Relaxed point defects in GeGa5Nb2 (P-4m2)

Each is one defect in a periodic cell, named by the atoms that it adds and removes. Nearby atoms may have rearranged, and its site needn't be the most stable one. Unless it was free, the lattice is the bulk crystal's, which may come from another functional.

One interstitial H atom (Ga20Ge4HNb8), relaxed in r2SCAN with the lattice free:
33
Lattice="0 -7.7065 0 -3.8162 -3.8533 8.7109 -15.2646 -15.413 17.4218" pbc="T T T"
Ga -1.771 -3.853 2.274
Ga -1.9 -5.788 4.337
Ga -1.9 -1.917 4.338
Ga -3.814 -3.853 4.361
Ga -3.814 -9.647 6.406
Ga -3.814 -5.764 6.406
Nb -5.741 -11.559 6.59
Nb -5.69 -7.706 6.583
Ga -5.72 -9.626 8.716
Ga -5.72 -5.785 8.716
Ge -3.814 -3.853 8.651
Ge -7.63 -11.559 8.754
Nb -7.63 -13.686 10.847
Nb -7.63 -9.432 10.847
Ga -9.309 -11.559 10.932
Ga -5.951 -11.559 10.932
Ga -9.544 -13.477 13.048
Ga -9.544 -9.641 13.048
Ga -7.63 -11.559 13.055
Ga -11.446 -11.559 13.215
Ga -11.446 -17.344 15.176
Ga -11.446 -13.481 15.176
Nb -13.386 -19.266 15.294
Nb -13.335 -15.412 15.301
Ga -13.356 -21.186 17.427
Ga -13.356 -17.345 17.427
Ge -11.446 -11.559 17.41
Ge -15.262 -19.266 17.458
Nb -15.262 -21.334 19.568
Nb -15.262 -17.197 19.568
Ga -13.489 -19.266 19.695
H -15.262 -15.412 19.95
Ga -15.262 -19.266 21.772
